Relaxed structures from a DFT study of the gas-phase reaction Al(CH3)3 + HOSiH2OSiH2OH → Al(OSiH2OSiH2OH)(CH3)2 + CH4; second reactant: a molecular model of a pair of neighbouring silanols, surface modeled: silica

They can include metastable forms and fragments. Learned potentials proposed many of the starting structures.

The reactants' complex (1 Al, 3 C, 15 H, 3 O and 2 Si atoms, singlet), relaxed in ωB97X-D3(BJ):
24
pbc="F F F"
Al 1.333 0.125 -0.047
C 0.952 1.99 0.463
H 1.091 2.714 -0.357
H -0.059 2.149 0.879
H 1.658 2.285 1.261
C 2.86 -0.263 -1.222
H 2.843 -1.297 -1.612
H 3.819 -0.15 -0.685
H 2.903 0.413 -2.093
C 0.971 -1.236 1.358
H 1.878 -1.361 1.976
H 0.175 -0.947 2.07
H 0.755 -2.25 0.968
O -0.218 -0.222 -1.288
H -0.434 -1.164 -1.327
Si -1.562 0.792 -1.462
H -1.04 2.13 -1.763
H -2.343 0.203 -2.572
O -2.432 0.793 -0.094
Si -2.905 -0.408 0.932
H -4.33 -0.701 0.682
H -2.647 0.054 2.314
O -2.063 -1.78 0.589
H -1.206 -1.869 1.03
